Relaxed structures from a DFT study of N on C's site next to Si on C's site in C (Fd-3m)

They can include metastable forms and reference structures, such as a clean host or a free molecule. Learned potentials proposed many of the starting structures, and made any amorphous part.

A periodic cell (C254NSi, charge +1), relaxed in DD-r2SCAN (17.3% exact exchange):
256
Lattice="-7.0913 7.0913 7.0913 7.0913 -7.0913 7.0913 7.0913 7.0913 -7.0913" pbc="T T T"
C 6.194 7.971 -4.432
C 7.861 6.107 -4.334
C 5.305 5.313 -3.54
C 8.851 5.288 -3.515
C 7.053 7.079 -3.507
C 9.747 2.657 -2.658
C 4.424 4.429 -2.656
C 4.428 7.975 -2.658
C 7.974 4.411 -2.637
C 6.177 6.203 -2.633
C 3.544 1.777 -1.776
C 7.091 1.77 -1.771
C 5.315 3.544 -1.771
C 8.861 3.535 -1.762
C 3.541 5.319 -1.771
C 7.084 5.314 -1.762
C 5.304 7.089 -1.759
C 3.544 8.862 -1.775
C 9.747 0.887 -0.886
C 4.43 2.659 -0.885
C 7.976 2.654 -0.881
C 11.516 2.663 -0.89
C 2.656 4.436 -0.888
C 6.2 4.43 -0.881
C 9.747 4.431 -0.884
C 0.885 6.207 -0.886
C 4.423 6.205 -0.879
C 7.974 6.204 -0.881
C 2.657 7.976 -0.887
C 6.201 7.976 -0.882
C 4.433 9.745 -0.889
C 2.66 11.497 -0.913
C 7.092 0 -0.001
C 10.632 0.001 0
C 1.767 1.81 -0.037
C 5.322 1.774 -0.001
C 8.862 1.77 0.003
C 12.397 1.777 -0.004
C 3.544 3.549 -0.003
C 7.091 3.545 0.003
C 10.633 3.547 0.001
C 1.771 5.322 0
C 5.314 5.319 0.003
C 8.862 5.318 0.002
C 0.001 7.092 0.003
C 3.541 7.091 0.003
C 7.089 7.091 0.003
C 1.772 8.862 -0.001
C 5.318 8.862 0.001
C 3.549 10.627 -0.005
C 1.784 12.372 -0.037
N 0.79 0.982 0.792
C 9.747 -0.885 0.888
C 13.285 -0.886 0.894
C 4.443 0.888 0.885
C 7.977 0.886 0.888
C 11.515 0.888 0.885
C 2.658 2.669 0.894
C 6.208 2.662 0.888
C 9.747 2.66 0.887
C 0.884 4.439 0.885
C 4.432 4.435 0.89
C 7.977 4.433 0.888
C -0.888 6.207 0.887
C 2.657 6.207 0.888
C 6.203 6.205 0.888
C 0.886 7.977 0.888
C 4.43 7.977 0.887
C 2.659 9.746 0.885
C 0.884 11.511 0.885
C 7.092 -1.773 1.773
C 10.633 -1.773 1.774
Si 1.779 -0.008 1.781
C 5.324 0.001 1.773
C 8.862 0 1.773
C 12.398 0 1.773
C -0.039 1.81 1.768
C 3.582 1.81 1.785
C 7.092 1.774 1.773
C 10.632 1.773 1.773
C 8.863 3.546 1.773
C 1.772 3.556 1.773
C 5.33 3.559 1.775
C -0.002 5.322 1.773
C 3.544 5.322 1.774
C 7.093 5.322 1.773
C 1.772 7.092 1.773
C 5.317 7.092 1.773
C -0.002 8.862 1.773
C 3.545 8.862 1.773
C 1.771 10.63 1.773
C -0.038 12.372 1.785
C 9.747 -2.659 2.659
C 4.439 -0.885 2.658
C 7.977 -0.886 2.659
C 11.516 -0.889 2.662
C 6.208 0.889 2.661
C 9.747 0.885 2.658
C 0.892 2.669 2.66
C 4.457 2.686 2.661
C 7.978 2.66 2.659
C 11.518 2.661 2.657
C -0.889 4.436 2.657
C 2.661 4.439 2.662
C 6.211 4.44 2.659
C 9.749 4.432 2.657
C 0.887 6.207 2.658
C 4.431 6.207 2.659
C -0.888 7.976 2.659
C 2.657 7.977 2.659
C 0.883 9.746 2.661
C 4.432 9.748 2.658
C -0.915 11.497 2.661
C 2.657 11.515 2.658
C 2.756 1.002 2.758
C 7.09 -3.544 3.543
C 5.32 -1.773 3.546
C 8.862 -1.771 3.544
C 7.092 0.001 3.546
C 10.633 0 3.546
C -1.777 1.776 3.545
C 8.863 1.77 3.543
C -0.005 3.549 3.545
C 7.092 3.549 3.546
C 10.635 3.544 3.543
C -1.773 5.319 3.543
C 1.772 5.322 3.546
C 5.319 5.322 3.545
C 0.002 7.091 3.542
C 3.542 7.092 3.544
C -1.777 8.862 3.546
C 1.771 8.862 3.546
C 5.316 8.864 3.543
C 3.544 10.634 3.546
C 3.575 0.012 3.576
C 1.784 1.81 3.584
C 5.328 1.779 3.55
C 3.55 3.558 3.552
C -0.007 10.627 3.55
C 4.429 -2.657 4.431
C 7.975 -2.654 4.428
C 2.657 -0.885 4.441
C 6.206 -0.884 4.433
C 9.747 -0.886 4.432
C 0.884 0.888 4.445
C 7.977 0.886 4.432
C -0.887 2.659 4.432
C 6.209 2.663 4.435
C 9.749 2.652 4.425
C -2.657 4.429 4.426
C 0.888 4.435 4.433
C 4.434 4.439 4.435
C 7.979 4.431 4.429
C -0.881 6.205 4.425
C 2.658 6.207 4.432
C 6.202 6.207 4.428
C -2.66 7.975 4.429
C 0.886 7.977 4.432
C 4.426 7.979 4.428
C -0.891 9.745 4.435
C 4.452 0.889 4.454
C 2.66 2.686 4.458
C 5.315 -3.543 5.316
C 8.863 -3.536 5.309
C 3.544 -1.773 5.322
C 7.09 -1.77 5.317
C 1.771 0.001 5.326
C 5.328 0.002 5.329
C 8.862 0 5.318
C -0.003 1.774 5.324
C 3.549 1.779 5.329
C 7.092 1.772 5.32
C -1.773 3.544 5.317
C 5.319 3.548 5.32
C 8.865 3.533 5.305
C 1.774 3.559 5.332
C -3.541 5.313 5.307
C 0.001 5.319 5.316
C 3.543 5.322 5.32
C 7.086 5.319 5.315
C -1.761 7.089 5.305
C 1.771 7.092 5.318
C 5.307 7.091 5.309
C 3.541 8.864 5.317
C 7.97 -4.412 6.185
C 6.2 -2.653 6.202
C 4.432 -0.884 6.208
C 2.659 0.889 6.21
C 6.209 0.886 6.211
C 0.886 2.662 6.209
C 4.433 2.663 6.211
C 7.978 2.655 6.203
C -0.882 4.43 6.202
C 2.658 4.44 6.212
C 6.204 4.433 6.206
C -2.634 6.203 6.178
C 0.887 6.205 6.205
C 4.427 6.207 6.204
C -4.433 7.971 6.196
C -0.883 7.976 6.203
C 6.184 7.984 6.185
C 7.086 -3.534 7.088
C 5.316 -1.77 7.092
C 3.545 0.001 7.094
C 1.772 1.774 7.094
C 5.318 1.772 7.094
C 0.001 3.545 7.092
C 3.544 3.549 7.094
C 7.089 3.541 7.09
C -1.764 5.314 7.086
C 1.772 5.322 7.095
C 5.314 5.319 7.088
C -3.509 7.079 7.054
C 7.053 7.096 7.054
C -4.335 6.107 7.862
C 6.184 -4.412 7.972
C 4.426 -2.654 7.977
C 2.657 -0.886 7.978
C 0.886 0.886 7.979
C 4.43 0.886 7.979
C -0.882 2.654 7.978
C 2.657 2.66 7.979
C 6.201 2.655 7.979
C -2.639 4.411 7.975
C 0.886 4.433 7.978
C 4.428 4.431 7.981
C -0.883 6.204 7.976
C 5.307 -3.536 8.864
C 3.542 -1.771 8.864
C 1.772 0 8.864
C 5.317 0 8.864
C 0.001 1.77 8.863
C 3.541 1.77 8.865
C -1.763 3.535 8.862
C 1.771 3.546 8.864
C 5.304 3.533 8.867
C -3.517 5.288 8.853
C 0.887 -0.885 9.749
C 4.431 -0.886 9.749
C -0.888 0.887 9.749
C 2.657 0.885 9.749
C 0.885 2.66 9.749
C -0.885 4.431 9.749
C 4.423 2.652 9.75
C 1.772 -1.773 10.634
C -0.002 0.001 10.634
C 3.544 0 10.634
C 1.771 1.773 10.634
C 3.541 3.544 10.636
C 2.661 -0.889 11.517
C 0.884 0.888 11.517
C -0.891 2.663 11.518
C 2.656 2.661 11.52
C 1.772 0 12.4
C -0.005 1.777 12.398
C 0.892 -0.886 13.287

A periodic cell (C254NSi, net moment 1 μB), relaxed in DD-r2SCAN (17.3% exact exchange):
256
Lattice="-7.0913 7.0913 7.0913 7.0913 -7.0913 7.0913 7.0913 7.0913 -7.0913" pbc="T T T"
C 7.86 6.113 -4.351
C 10.635 3.545 -3.546
C 5.307 5.313 -3.543
C 8.849 5.296 -3.526
C 7.057 7.083 -3.517
C 6.2 2.655 -2.655
C 9.749 2.658 -2.657
C 4.426 4.431 -2.657
C 4.434 7.978 -2.663
C 7.975 4.415 -2.642
C 6.18 6.207 -2.639
C 3.536 1.778 -1.766
C 7.09 1.772 -1.77
C 10.636 1.772 -1.773
C 5.316 3.546 -1.771
C 8.862 3.538 -1.764
C 3.544 5.324 -1.772
C 7.086 5.317 -1.766
C 1.773 7.093 -1.775
C 5.307 7.092 -1.763
C 3.548 8.862 -1.778
C 2.644 0.89 -0.876
C 6.206 0.887 -0.887
C 9.75 0.887 -0.885
C 4.432 2.665 -0.882
C 7.978 2.656 -0.881
C 2.661 4.444 -0.887
C 6.203 4.433 -0.882
C 9.75 4.431 -0.884
C 0.887 6.21 -0.887
C 4.427 6.21 -0.881
C 7.976 6.205 -0.883
C 2.66 7.978 -0.888
C 4.434 9.746 -0.889
C 2.657 11.494 -0.913
C 7.092 0.002 0.002
C 5.321 1.776 0
C 8.864 1.772 0.002
C 1.782 1.865 0.005
C 7.092 3.546 0.001
C 3.562 3.572 0.003
C 1.773 5.328 0
C 5.322 5.327 0.003
C 0.002 7.094 0.003
C 3.544 7.094 0.002
C 1.773 8.862 -0.002
C 3.548 10.626 -0.006
C 1.777 12.365 -0.044
C 6.206 -0.886 0.886
C 9.748 -0.886 0.888
C 4.44 0.891 0.887
C 7.978 0.886 0.887
C 11.524 0.885 0.884
N 0.919 1.185 0.921
C 2.688 2.71 0.891
C 6.208 2.663 0.887
C 9.752 2.659 0.886
C 0.887 4.449 0.889
C 4.443 4.449 0.888
C 7.979 4.433 0.887
C -0.888 6.21 0.888
C 2.659 6.212 0.888
C 6.207 6.21 0.887
C 0.886 7.978 0.888
C 4.432 7.979 0.887
C 2.659 9.746 0.884
C 0.881 11.506 0.883
Si 1.745 0.034 1.746
C 7.091 -1.773 1.774
C 5.322 0.002 1.773
C 8.864 0 1.772
C 12.413 -0.003 1.761
C 3.582 1.814 1.787
C 7.093 1.772 1.77
C 10.638 1.772 1.771
C 0.003 1.865 1.784
C 8.865 3.545 1.771
C 1.781 3.577 1.783
C 5.333 3.561 1.774
C -0.001 5.328 1.775
C 3.549 5.33 1.774
C 7.095 5.322 1.773
C -1.776 7.093 1.775
C 1.772 7.095 1.773
C 5.319 7.095 1.773
C -0.003 8.862 1.775
C 3.545 8.864 1.773
C 1.769 10.63 1.771
C -0.045 12.365 1.778
C -0.877 0.89 2.646
C 6.205 -2.661 2.661
C 9.747 -2.659 2.661
C 4.436 -0.883 2.659
C 7.977 -0.885 2.659
C 11.523 -0.888 2.657
C 6.208 0.888 2.66
C 9.751 0.885 2.656
C 0.889 2.71 2.69
C 4.458 2.686 2.662
C 7.979 2.654 2.653
C -0.888 4.444 2.663
C 6.212 4.437 2.656
C 2.665 4.451 2.666
C 0.886 6.212 2.661
C 4.432 6.21 2.658
C -0.89 7.978 2.662
C 2.656 7.979 2.658
C 0.883 9.746 2.661
C -0.915 11.494 2.659
C 2.654 11.518 2.656
C 2.762 0.987 2.763
C 7.091 -3.546 3.548
C 10.631 -3.547 3.547
C 5.319 -1.772 3.546
C 8.862 -1.769 3.544
C 7.092 0 3.545
C 10.638 0 3.542
C -1.768 1.778 3.538
C 8.866 1.768 3.539
C 7.094 3.538 3.536
C -1.774 5.324 3.545
C 5.318 5.32 3.541
C 8.862 5.315 3.542
C 0.001 7.094 3.545
C 3.54 7.095 3.541
C 7.089 7.09 3.545
C -1.78 8.862 3.549
C 1.771 8.864 3.547
C 5.316 8.863 3.546
C -0.008 10.626 3.55
C 3.579 0.017 3.58
C 1.786 1.814 3.584
C 5.328 1.777 3.55
C 0.001 3.572 3.563
C 3.55 3.559 3.552
C 1.773 5.33 3.551
C 6.204 -4.434 4.437
C 9.745 -4.429 4.433
C 4.43 -2.658 4.432
C 7.977 -2.652 4.429
C 2.657 -0.883 4.438
C 6.206 -0.884 4.433
C 9.751 -0.884 4.43
C 0.886 0.891 4.442
C 7.979 0.885 4.43
C -0.884 2.665 4.433
C 6.209 2.657 4.431
C 9.751 2.65 4.422
C -2.658 4.431 4.427
C 0.886 4.449 4.444
C 4.433 4.437 4.434
C 7.976 4.413 4.413
C -0.883 6.21 4.429
C 2.656 6.21 4.433
C 6.2 6.199 4.422
C -2.665 7.978 4.436
C 0.886 7.979 4.434
C 4.421 7.976 4.423
C 4.455 0.888 4.457
C 2.66 2.686 4.459
C 7.092 -5.325 5.326
C 5.318 -3.545 5.32
C 8.862 -3.53 5.312
C 3.544 -1.772 5.32
C 7.091 -1.767 5.317
C 1.771 0.002 5.323
C 5.329 0.003 5.331
C -0.002 1.776 5.323
C 3.548 1.777 5.33
C 7.093 1.769 5.318
C -1.773 3.546 5.318
C 5.316 3.539 5.317
C 8.865 3.527 5.301
C 1.772 3.561 5.334
C -3.544 5.313 5.309
C 0.001 5.327 5.323
C 3.539 5.32 5.32
C 7.088 5.286 5.289
C -1.765 7.092 5.309
C 1.772 7.095 5.321
C 5.297 7.089 5.298
C 4.435 -4.434 6.206
C 7.977 -4.402 6.194
C 6.202 -2.65 6.203
C 4.432 -0.884 6.208
C -0.888 0.887 6.208
C 2.658 0.888 6.21
C 6.21 0.885 6.211
C 0.885 2.663 6.21
C 4.429 2.657 6.21
C 7.978 2.651 6.201
C -0.884 4.433 6.205
C 2.654 4.437 6.213
C 6.197 4.416 6.199
C -2.64 6.207 6.182
C 0.886 6.21 6.209
C 4.42 6.199 6.201
C 7.959 6.165 6.175
C 6.19 7.951 6.192
C 6.943 6.913 6.945
C 5.324 -5.325 7.094
C 3.547 -3.546 7.092
C 7.088 -3.525 7.089
C 1.773 -1.773 7.093
C 5.316 -1.767 7.092
C 0 0.002 7.093
C 3.543 0 7.094
C -1.772 1.772 7.092
C 1.769 1.772 7.095
C 5.317 1.769 7.095
C 0 3.546 7.094
C 3.534 3.538 7.096
C 7.086 3.534 7.088
C -1.768 5.317 7.088
C 1.771 5.322 7.096
C 5.287 5.286 7.09
C -3.519 7.083 7.059
C 3.543 7.09 7.09
C -4.353 6.113 7.862
C 6.192 -4.402 7.978
C 4.427 -2.652 7.978
C 2.657 -0.885 7.979
C 0.885 0.886 7.98
C 4.428 0.885 7.98
C -0.883 2.656 7.979
C 2.651 2.654 7.98
C 6.199 2.651 7.979
C -2.644 4.415 7.976
C 0.885 4.433 7.98
C 4.412 4.413 7.978
C 6.173 6.165 7.961
C 5.31 -3.53 8.864
C 3.542 -1.769 8.864
C 1.771 0 8.866
C 0 1.772 8.866
C 3.538 1.768 8.867
C -1.766 3.538 8.863
C 1.769 3.545 8.867
C 5.299 3.527 8.867
C -3.527 5.296 8.85
C 3.541 5.315 8.864
C 4.432 -4.429 9.747
C 2.659 -2.659 9.748
C 0.887 -0.886 9.75
C 4.429 -0.884 9.752
C -0.887 0.887 9.751
C 2.654 0.885 9.753
C -2.659 2.658 9.751
C 0.884 2.659 9.753
C 4.421 2.65 9.753
C 3.546 -3.547 10.633
C 3.54 0 10.639
C 1.769 1.772 10.64
C 2.655 -0.888 11.524
C 0.883 0.885 11.526
C 1.759 -0.003 12.414

A periodic cell (C254NSi, charge -1), relaxed in DD-r2SCAN (17.3% exact exchange):
256
Lattice="-7.0913 7.0913 7.0913 7.0913 -7.0913 7.0913 7.0913 7.0913 -7.0913" pbc="T T T"
C 7.851 6.109 -4.366
C 10.634 3.547 -3.547
C 5.307 5.308 -3.544
C 8.842 5.302 -3.541
C 7.056 7.083 -3.528
C 6.2 2.652 -2.653
C 9.753 2.658 -2.655
C 4.425 4.432 -2.658
C 4.437 7.979 -2.668
C 7.974 4.416 -2.649
C 6.181 6.207 -2.645
C 3.53 1.781 -1.763
C 7.09 1.771 -1.768
C 10.645 1.771 -1.767
C 5.317 3.547 -1.772
C 8.862 3.538 -1.766
C 3.545 5.33 -1.775
C 7.087 5.318 -1.771
C 5.31 7.093 -1.767
C 3.55 8.86 -1.782
C 2.633 0.894 -0.87
C 6.204 0.888 -0.885
C 9.755 0.887 -0.882
C 4.433 2.671 -0.882
C 7.978 2.656 -0.882
C 6.205 4.436 -0.885
C 2.666 4.457 -0.889
C 4.431 6.214 -0.883
C 2.661 7.978 -0.89
C 4.436 9.743 -0.889
C 2.662 11.477 -0.918
C 1.786 12.338 -0.059
C 7.09 0.003 0.003
C 5.317 1.777 0
C 8.866 1.772 0.002
C 1.792 1.937 0.009
C 7.092 3.547 0
C 3.579 3.596 0.002
C 1.775 5.337 0
C 5.329 5.335 0.002
C -0.001 7.096 0.001
C 3.546 7.097 0.002
C 1.773 8.859 -0.003
C 3.551 10.619 -0.008
C 6.202 -0.886 0.886
C 9.75 -0.887 0.887
C 4.43 0.891 0.884
C 7.978 0.886 0.885
C 11.534 0.881 0.887
C 2.713 2.75 0.881
C 6.206 2.663 0.885
C 9.754 2.658 0.885
C 7.979 4.433 0.885
C 0.889 4.463 0.891
C 4.453 4.462 0.887
C 2.662 6.218 0.889
C 6.212 6.213 0.887
C 0.886 7.978 0.888
C 4.435 7.98 0.889
C 2.661 9.742 0.885
C 0.879 11.493 0.881
N 0.991 1.415 0.993
Si 1.585 0.04 1.587
C 7.088 -1.773 1.774
C 5.313 0.002 1.769
C 8.864 0 1.769
C 12.421 -0.015 1.755
C 3.563 1.808 1.777
C 7.091 1.77 1.767
C 10.643 1.771 1.769
C 0.007 1.937 1.794
C 8.865 3.543 1.769
C 1.788 3.602 1.79
C 5.33 3.561 1.773
C -0.002 5.337 1.777
C 3.555 5.339 1.777
C 7.095 5.322 1.773
C 1.775 7.098 1.776
C 5.323 7.097 1.777
C -0.005 8.859 1.775
C 3.548 8.863 1.776
C 1.768 10.624 1.77
C -0.061 12.338 1.788
C -0.872 0.894 2.635
C 7.977 2.65 2.648
C 6.202 -2.661 2.661
C 9.745 -2.659 2.659
C 4.422 -0.882 2.651
C 7.976 -0.883 2.655
C 11.525 -0.891 2.653
C 2.704 0.95 2.706
C 6.202 0.887 2.655
C 9.753 0.884 2.652
C 0.88 2.75 2.715
C 4.446 2.68 2.656
C 6.211 4.435 2.656
C 9.749 4.432 2.655
C -0.891 4.457 2.668
C 2.668 4.464 2.67
C 0.887 6.218 2.664
C 4.438 6.214 2.663
C -0.892 7.978 2.663
C 2.663 7.98 2.664
C 0.883 9.742 2.662
C -0.92 11.477 2.663
C 2.65 11.52 2.651
C 10.629 -3.548 3.547
C 5.312 -1.77 3.541
C 8.861 -1.765 3.54
C 7.088 0.001 3.54
C 10.64 0 3.538
C -1.764 1.781 3.532
C 5.319 1.775 3.543
C 8.866 1.765 3.535
C 7.093 3.531 3.53
C 10.637 3.544 3.54
C 3.548 3.559 3.549
C -1.776 5.33 3.547
C 5.321 5.32 3.546
C 8.86 5.311 3.542
C 0 7.097 3.548
C 1.774 8.863 3.55
C 7.091 -3.546 3.552
C 3.55 0.018 3.552
C 1.775 1.808 3.565
C 0 3.596 3.581
C 1.776 5.339 3.557
C 3.551 7.096 3.553
C 7.091 7.088 3.551
C -1.783 8.86 3.551
C -0.01 10.619 3.552
C 6.21 -4.438 4.448
C 9.743 -4.425 4.434
C 4.429 -2.658 4.43
C 7.977 -2.643 4.424
C 2.649 -0.882 4.424
C 6.2 -0.881 4.427
C 9.752 -0.88 4.426
C 0.882 0.891 4.432
C 4.438 0.886 4.439
C 7.977 0.884 4.425
C 9.751 2.645 4.418
C -0.884 2.671 4.434
C 2.655 2.68 4.448
C 6.204 2.652 4.426
C -2.659 4.432 4.427
C 4.432 4.434 4.434
C 7.974 4.4 4.407
C -0.885 6.214 4.432
C 2.661 6.214 4.439
C 6.208 6.193 4.432
C -2.669 7.979 4.439
C 0.887 7.98 4.437
C 4.44 7.974 4.442
C 0.885 4.462 4.455
C 7.107 -5.328 5.347
C 5.32 -3.544 5.322
C 8.864 -3.515 5.306
C 3.539 -1.77 5.313
C 7.088 -1.761 5.313
C 1.767 0.002 5.314
C 5.319 0.004 5.321
C 8.864 0.003 5.313
C -0.002 1.777 5.319
C 3.542 1.775 5.321
C 7.09 1.766 5.314
C -1.774 3.547 5.318
C 5.313 3.533 5.315
C 8.866 3.517 5.295
C 1.771 3.561 5.331
C -3.546 5.308 5.308
C 0.001 5.335 5.33
C 3.544 5.32 5.322
C 7.093 5.268 5.283
C -1.769 7.093 5.311
C 1.775 7.097 5.325
C 5.33 7.084 5.332
C 4.446 -4.438 6.211
C 7.984 -4.375 6.186
C 2.659 -2.661 6.204
C 6.2 -2.64 6.202
C 0.885 -0.886 6.203
C 4.426 -0.881 6.202
C 7.977 -0.877 6.202
C -0.887 0.888 6.205
C 2.653 0.887 6.203
C 6.203 0.884 6.205
C 7.976 2.645 6.197
C 0.883 2.663 6.208
C 4.424 2.652 6.205
C -0.886 4.436 6.207
C 2.654 4.435 6.213
C 6.194 4.404 6.196
C 7.955 6.124 6.174
C -2.647 6.207 6.182
C 0.885 6.213 6.213
C 4.43 6.193 6.21
C 6.25 7.928 6.252
C 5.345 -5.328 7.109
C 3.55 -3.546 7.092
C 7.086 -3.507 7.088
C 1.772 -1.773 7.09
C 5.311 -1.761 7.089
C 0.002 0.003 7.092
C 3.538 0.001 7.09
C -1.77 1.771 7.091
C 1.765 1.77 7.093
C 5.312 1.766 7.091
C -0.001 3.547 7.094
C 3.528 3.531 7.095
C 7.084 3.525 7.086
C -1.772 5.318 7.088
C 1.771 5.322 7.097
C 5.281 5.268 7.095
C 7.051 6.866 7.053
C -3.53 7.083 7.058
C 3.55 7.089 7.093
C -4.368 6.109 7.853
C 6.184 -4.375 7.985
C 4.423 -2.643 7.979
C 2.653 -0.883 7.978
C 6.2 -0.877 7.979
C 0.884 0.886 7.979
C 4.424 0.884 7.978
C 6.196 2.645 7.978
C -0.884 2.656 7.98
C 2.646 2.65 7.979
C -2.65 4.416 7.976
C 0.883 4.433 7.98
C 4.405 4.4 7.976
C 6.172 6.124 7.957
C -3.542 5.302 8.843
C 5.304 -3.515 8.865
C 3.538 -1.765 8.863
C 1.768 0 8.866
C 5.312 0.003 8.866
C 0 1.772 8.868
C 3.533 1.765 8.867
C -1.768 3.538 8.864
C 1.767 3.543 8.867
C 5.293 3.517 8.868
C 3.54 5.311 8.862
C 4.432 -4.425 9.745
C 0.886 -0.887 9.752
C 4.425 -0.88 9.754
C -0.884 0.887 9.757
C 2.651 0.884 9.755
C 4.416 2.645 9.753
C -2.657 2.658 9.755
C 0.883 2.658 9.756
C 3.536 0 10.642
C -1.769 1.771 10.647
C 1.768 1.771 10.644
C 2.652 -0.891 11.527
C 0.885 0.881 11.536
C 1.753 -0.015 12.422
